Relaxed surfaces of Zr3O (P6222)

Miller indices refer to the conventional cell with roughly a = 5.0 Å, c = 10.0 Å. A slab's termination, or an adsorbate's site, needn't be the most stable one. Unless it was free, the lattice is the bulk crystal's, which may come from another functional.

A (10-12) slab (12 O and 36 Zr atoms), relaxed in r2SCAN:
48
Lattice="5.0678 0 0 0 13.0766 0 0 0 26.9282" pbc="T T F"
Zr 2.446 10.983 7.52
Zr 2.669 2.194 7.572
Zr 5.037 12.943 7.813
O 3.916 3.705 8.19
O 0.136 7.661 8.511
Zr 5.02 5.519 8.56
Zr 5.036 9.83 8.632
Zr 2.44 7.798 8.681
O 3.75 11.545 9.154
Zr 0.039 2.424 9.572
Zr 2.53 4.646 9.628
Zr 2.528 0.244 9.689
Zr 5.044 7.912 10.742
Zr 2.52 10.099 10.73
Zr 5.038 12.275 10.827
O 1.307 0.866 11.376
Zr 0.013 4.783 11.798
O 2.51 4.792 11.823
Zr 2.552 6.981 11.842
Zr 2.555 2.608 11.85
O 1.247 8.648 12.378
Zr 5.055 1.658 12.925
Zr 5.048 10.344 12.913
Zr 2.513 12.542 12.924
Zr 2.521 4.976 14.003
Zr 5.047 7.168 14.005
Zr 2.514 9.366 14.015
O 3.781 11.062 14.55
Zr 2.547 1.85 15.131
O 5.044 1.841 15.105
Zr 0.021 4.026 15.078
Zr 0.018 12.729 15.086
O 3.841 5.767 15.552
Zr 2.504 7.435 16.101
Zr 5.054 9.611 16.198
Zr 2.51 11.798 16.186
Zr 5.062 6.39 17.239
Zr 5.064 1.988 17.3
Zr 2.573 4.209 17.357
O 1.216 8.165 17.774
Zr 4.974 11.912 18.248
Zr 2.502 9.88 18.296
Zr 2.486 1.114 18.368
O 2.67 12.049 18.417
O 1.382 2.929 18.739
Zr 2.503 6.767 19.115
Zr 0.135 4.439 19.356
Zr 4.98 8.726 19.408

A (10-13) slab (12 O and 36 Zr atoms), relaxed in r2SCAN:
48
Lattice="5.0678 0 0 2.5339 16.3496 0 0 0 25.4077" pbc="T T F"
O 4.249 16.259 7.781
Zr 4.948 7.425 8.407
Zr 2.534 12.569 8.414
Zr 2.546 1.692 8.47
O 2.631 3.868 8.674
Zr 4.979 3.894 8.868
Zr 5.048 14.73 8.899
Zr 2.436 9.3 9.045
Zr 0.136 0.474 9.154
Zr 2.473 5.968 9.175
Zr 5.008 11.323 9.275
O 1.187 7.489 10.113
O 6.379 12.874 10.136
Zr 2.452 3.697 10.921
Zr 2.55 14.48 11.019
Zr 5.07 9.114 11.087
Zr 5.028 5.769 11.32
Zr 2.554 0.282 11.382
O 5.07 0.287 11.356
Zr 2.5 11.172 11.432
Zr 5.024 2.458 11.684
Zr 2.506 7.84 11.855
Zr 5.066 13.268 11.857
O 3.758 3.993 12.627
O 3.758 9.415 12.781
Zr 5.066 0.14 13.55
Zr 2.506 5.568 13.553
Zr 5.024 10.95 13.724
Zr 2.5 2.236 13.975
Zr 2.554 13.126 14.026
Zr 5.028 7.639 14.088
O 5.07 13.12 14.051
Zr 5.07 4.294 14.321
Zr 5.083 15.277 14.389
Zr 2.452 9.711 14.487
O 1.311 0.534 15.272
O 1.187 5.919 15.295
Zr 5.008 2.085 16.132
Zr 2.473 7.44 16.233
Zr 5.204 12.934 16.254
Zr 2.436 4.108 16.363
Zr 4.979 9.514 16.539
Zr 2.514 15.027 16.509
O 2.631 9.54 16.734
Zr 2.546 11.716 16.938
Zr 2.534 0.839 16.993
Zr 4.948 5.983 17.001
O 6.783 13.499 17.627

A (11-22) slab (15 O and 45 Zr atoms), relaxed in r2SCAN:
60
Lattice="8.7777 0 0 0 10.9376 0 0 0 26.9761" pbc="T T F"
Zr 8.632 5.625 7.907
Zr 2.872 7.051 8.381
Zr 5.839 7.111 8.379
O 6.528 5.074 8.663
Zr 1.434 3.335 8.913
O 4.389 8.588 8.987
Zr 7.246 3.064 9.117
Zr -0.001 8.322 9.143
O 6.926 0.985 9.464
Zr 2.886 9.948 9.704
Zr 5.93 10.068 9.697
Zr 4.378 4.672 9.772
Zr 0.03 0.565 10.498
Zr 1.489 5.993 10.563
Zr 7.219 5.986 10.619
O 2.2 3.96 10.832
Zr 5.858 1.944 11.222
Zr 2.922 1.955 11.177
Zr 4.384 7.428 11.262
O 8.758 7.413 11.303
O 2.243 10.857 11.593
Zr 8.767 3.323 11.974
Zr 1.476 8.859 12.005
Zr 7.304 8.905 11.982
Zr 4.374 10.301 12.642
Zr 2.906 4.774 12.766
Zr 5.837 4.798 12.756
O 6.611 2.777 13.1
Zr 1.502 0.773 13.488
Zr 7.366 0.773 13.488
O 4.366 6.241 13.488
Zr 8.769 6.241 13.488
O 6.611 9.705 13.876
Zr 2.906 7.709 14.21
Zr 5.837 7.685 14.22
Zr 4.374 2.181 14.334
Zr 1.476 3.624 14.971
Zr 7.304 3.578 14.994
Zr 8.767 9.16 15.002
O 2.243 1.626 15.383
Zr 4.384 5.055 15.714
O 8.758 5.07 15.673
Zr 2.922 10.528 15.799
Zr 5.858 10.538 15.754
O 2.2 8.522 16.144
Zr 1.489 6.49 16.413
Zr 7.219 6.497 16.357
Zr 0.03 0.98 16.478
Zr 4.378 7.811 17.204
Zr 5.93 2.415 17.279
Zr 2.886 2.535 17.272
O 6.926 0.56 17.512
Zr -0.001 4.16 17.833
Zr 7.246 9.419 17.859
O 4.389 3.895 17.989
Zr 1.434 9.148 18.063
O 6.528 7.409 18.313
Zr 2.872 5.432 18.595
Zr 5.839 5.372 18.597
Zr 8.632 6.857 19.069

A (20-23) slab (18 O and 54 Zr atoms), relaxed in r2SCAN:
72
Lattice="5.0678 0 0 2.5339 23.4341 0 0 0 24.703" pbc="T T F"
Zr 5.117 2.738 7.604
Zr 2.671 10.236 7.55
Zr 4.901 18.004 7.606
O 5.173 15.815 7.724
O 3.906 11.82 7.944
Zr 2.406 15.833 8.029
O 3.682 19.618 7.996
Zr 2.62 0.292 8.08
Zr 2.535 5.649 8.112
Zr 4.991 7.941 8.056
Zr 4.999 13.668 8.053
Zr 2.612 21.438 8.123
Zr 2.527 12.972 9.232
Zr 5.025 20.718 9.37
Zr 5.144 5.084 9.484
Zr 5.107 10.722 9.481
Zr 2.447 18.529 9.515
Zr 2.542 2.926 9.643
O 3.748 6.763 9.574
O 6.408 22.439 9.586
O 5.22 2.886 9.707
Zr 2.406 8.452 9.841
Zr 0.148 0.726 9.862
Zr 4.997 16.321 9.941
Zr 4.965 7.749 11.198
Zr 2.515 15.538 11.161
Zr 5.156 23.391 11.169
O 1.281 9.433 11.44
Zr 5.083 13.342 11.401
O 2.564 13.362 11.39
Zr 2.522 21.152 11.431
Zr 2.513 5.506 11.489
O 6.231 17.21 11.532
Zr 2.589 11.181 11.638
Zr 5.003 19.014 11.729
Zr 5.094 3.296 11.817
Zr 5.094 10.481 12.886
Zr 2.469 18.197 12.974
Zr 2.589 2.596 13.065
Zr 2.513 8.272 13.214
O 3.697 20.001 13.171
O 2.564 0.415 13.313
Zr 5.083 0.435 13.302
O 1.281 4.344 13.263
Zr 5.056 16.059 13.272
Zr 4.965 6.028 13.505
Zr 2.622 13.82 13.534
Zr 5.049 21.673 13.542
Zr 5.215 13.052 14.841
Zr 2.463 20.89 14.762
Zr 2.406 5.325 14.862
O 5.22 10.891 14.996
O 3.748 7.014 15.129
Zr 2.542 10.851 15.06
O 3.874 14.773 15.117
Zr 5.107 3.055 15.222
Zr 5.144 8.693 15.219
Zr 4.981 18.683 15.188
Zr 2.491 16.493 15.333
Zr 2.527 0.805 15.471
Zr 4.991 5.836 16.647
Zr 2.535 8.128 16.591
Zr 2.62 13.485 16.623
Zr 5.146 15.774 16.58
Zr 4.999 0.109 16.65
O 6.215 17.593 16.707
Zr 4.939 21.379 16.674
O 3.906 1.957 16.759
O 2.639 21.396 16.979
Zr 5.117 11.04 17.099
Zr 2.367 19.207 17.097
Zr 2.671 3.541 17.153

A (11-21) slab (15 O and 45 Zr atoms), relaxed in r2SCAN with the first 24 atoms held:
60
Lattice="8.7777 0 0 4.3889 10.0185 0 0 0 26.8707" pbc="T T F"
Zr 4.389 1.203 11.199
Zr 1.437 2.766 11.607
Zr 7.341 2.766 11.607
Zr 4.389 4.329 12.016
O 6.583 0.883 12.425
Zr 7.302 5.886 12.446
Zr 10.254 5.898 12.403
Zr 4.389 7.455 12.833
O 8.778 7.455 12.833
O 2.194 4.009 13.242
Zr 7.302 9.023 13.22
Zr 10.254 9.012 13.263
Zr 8.778 0.562 13.65
Zr 2.952 2.125 14.059
Zr 5.826 2.125 14.059
Zr 8.778 3.688 14.468
O 2.194 0.242 14.876
Zr 2.913 5.245 14.898
Zr 5.865 5.257 14.855
O 4.389 6.814 15.285
Zr 8.778 6.814 15.285
O 6.583 3.368 15.693
Zr 5.865 8.371 15.715
Zr 11.691 8.383 15.672
Zr 7.282 7.079 7.669
Zr 10.186 7.107 7.651
O 6.879 2.024 7.869
O 8.747 8.695 7.99
Zr 4.443 8.681 8.237
Zr 2.844 0.185 8.379
Zr 5.889 0.282 8.361
O 10.667 5.223 8.474
Zr 8.719 1.746 8.82
Zr 2.816 3.425 9.05
Zr 5.943 3.46 9.019
Zr 8.753 5.054 9.587
O 2.243 1.518 9.993
Zr 2.869 6.525 9.984
Zr 5.912 6.573 10.056
Zr 8.798 8.096 10.398
O 4.383 8.078 10.457
O 6.549 4.619 10.803
Zr 11.685 9.65 10.822
Zr 5.848 9.694 10.9
Zr 8.786 9.894 16.189
Zr 1.456 1.426 16.495
Zr 7.3 1.495 16.518
Zr 4.318 2.958 17.022
Zr 10.258 4.554 17.344
O 10.91 9.615 17.3
Zr 7.346 4.549 17.414
Zr 4.371 6.295 17.559
O 8.791 6.168 17.72
Zr 7.245 7.701 18.076
Zr 10.238 7.715 18.141
O 2.183 2.693 18.176
Zr 4.271 9.37 18.412
Zr 2.926 0.704 18.843
Zr 5.801 0.839 18.935
Zr 8.864 2.253 19.029
